Relaxed surfaces of AgGaS2 (I-42d)

Miller indices refer to the conventional cell with roughly a = 5.6 Å, c = 10.4 Å. A slab's termination, or an adsorbate's site, needn't be the most stable one. Unless it was free, the lattice is the bulk crystal's, which may come from another functional.

A (110) slab (6 Ag, 6 Ga and 12 S atoms), relaxed in PBEsol:
24
Lattice="6.5969 0 0 -1.7552 6.3591 0 0 0 24.6444" pbc="T T F"
S 2.752 5.597 6.81
S 0.036 2.289 7.461
Ag 2.203 3.478 7.838
Ga 6.188 0.108 7.873
Ag 1.816 6.24 9.012
S -0.642 5.48 9.213
Ga -0.843 3.192 9.349
S 3.611 2.379 9.547
S 0.266 2.468 11.232
Ag 4.843 6.338 11.301
Ga 2.456 3.128 11.386
S 2.512 5.425 11.36
S 3.389 2.245 13.284
Ag 5.721 3.158 13.344
Ga 1.578 6.307 13.259
S -0.612 5.647 13.413
S 2.733 5.559 15.097
Ga 0.035 0.012 15.296
S 0.236 2.3 15.431
Ag 2.694 3.06 15.632
Ag 3.08 0.299 16.807
Ga 5.31 3.288 16.772
S -0.842 5.468 17.184
S 3.629 2.417 17.834

A (101) slab (6 Ag, 6 Ga and 12 S atoms), relaxed in PBEsol with the first 8 atoms held:
24
Lattice="5.6516 0 0 -2.8258 5.9611 0 0 0 28.5487" pbc="T T F"
Ag 2.826 3.282 12.176
S 1.233 1.457 12.798
Ag 0 5.593 13.42
S -1.413 3.683 14.2
Ga 0 1.942 14.664
S 4.418 0.117 15.286
Ga 2.826 4.253 15.908
S 1.413 2.513 16.372
S 0.886 4.035 7.565
Ag 2.703 5.402 8.01
Ag 2.551 2.694 8.798
S 1.53 0.472 9.277
Ga 0.097 4.583 9.592
S -1.202 2.807 10.319
Ga -0.003 0.952 10.939
S 1.407 5.186 11.398
Ag 2.838 0.608 17.211
S -1.603 4.734 17.77
Ag 0.143 3.068 18.463
S 4.379 1.084 19.104
Ga 2.846 5.176 19.683
Ga 2.48 1.463 20.209
S 1.556 3.477 20.461
S -1.337 5.784 21.263

A (102) slab (12 Ag, 12 Ga and 24 S atoms), relaxed in PBEsol:
48
Lattice="5.6516 0 0 0 15.4259 0 0 0 24.259" pbc="T T F"
S 4.235 2.092 6.861
S 4.56 5.738 7.081
S 3.963 13.392 7.157
S 4.252 9.367 7.497
Ag 5.168 0.017 7.721
Ga 5.25 3.716 7.835
Ag 5.336 11.583 7.929
Ga 5.368 7.555 8.096
Ag 3.085 1.698 9.031
Ag 3.027 5.449 9.041
Ga 2.949 13.391 9.109
S 1.647 7.569 9.179
S 1.302 3.629 9.3
Ga 2.878 9.561 9.311
S 1.659 11.444 9.314
S 1.455 15.18 9.288
Ag 0.065 7.418 11.084
S 4.216 13.407 11.066
Ga 0.064 15.128 11.098
S 4.441 1.641 11.178
Ga 0.086 3.513 11.247
S 4.324 5.329 11.218
S 4.124 9.332 11.215
Ag 5.616 11.357 11.152
S 1.498 3.6 13.042
Ga 2.912 5.416 13.012
S 1.298 15.023 13.044
S 1.615 7.288 13.081
Ag 2.79 12.999 13.107
Ag 2.891 1.511 13.175
Ga 2.89 9.228 13.161
S 1.39 10.949 13.193
S 4.485 12.912 14.945
Ga 0.052 14.794 14.948
S 4.128 5.3 14.959
S 4.281 9.175 14.971
S 4.472 1.361 15.08
Ag 0.201 3.481 15.218
Ag 0.259 7.232 15.228
Ga 0.123 10.964 15.15
Ga 2.542 1.374 16.163
Ag 2.51 12.772 16.331
Ga 2.424 5.214 16.424
Ag 2.342 8.912 16.538
S 1.426 14.988 16.762
S 1.137 10.963 17.102
S 1.734 3.191 17.178
S 1.409 6.837 17.399

A (211) slab (10 Ag, 10 Ga and 20 S atoms), relaxed in PBEsol with the first 15 atoms held:
40
Lattice="6.5969 0 0 -0.6656 10.342 0 0 0 27.4517" pbc="T T F"
Ag 5.054 5.093 11.5
S 2.722 5.87 11.963
Ag 4.176 1.388 12.114
S 1.845 2.264 12.344
Ga 2.633 8.026 12.729
S 0.455 8.715 12.88
Ga 1.755 4.321 13.343
S 6.175 4.912 13.728
Ag 0.878 0.616 13.957
S 5.143 1.394 14.421
Ag 5.931 7.254 14.572
S 3.6 8.129 14.801
Ga 5.054 3.549 15.186
S 2.876 4.238 15.337
Ga 3.51 10.186 15.8
S 3.999 0.975 7.067
Ag 6.001 0.238 7.989
Ga 3.799 2.413 8.722
S 1.836 3.49 8.783
Ag 2.808 10.022 9.166
S 5.767 6.735 9.645
S 0.365 10.258 9.616
Ag 1.175 5.532 10.086
Ga 0.818 2.123 10.29
S 5.234 2.873 10.401
Ga 5.948 8.533 10.883
S 3.804 9.359 11.293
S 2.006 0.523 16.204
Ag 2.84 6.454 16.527
S 0.419 7.146 16.831
Ga -0.063 9.289 16.955
S 6.155 3.665 17.177
Ag 1.974 2.856 17.319
S 4.591 9.987 17.793
Ag 4.743 2.034 18.338
Ga 5.937 5.65 18.353
S 3.858 6.415 18.769
Ga 2.48 4.746 19.406
S 2.81 2.598 19.629
S 0.587 5.599 20.181
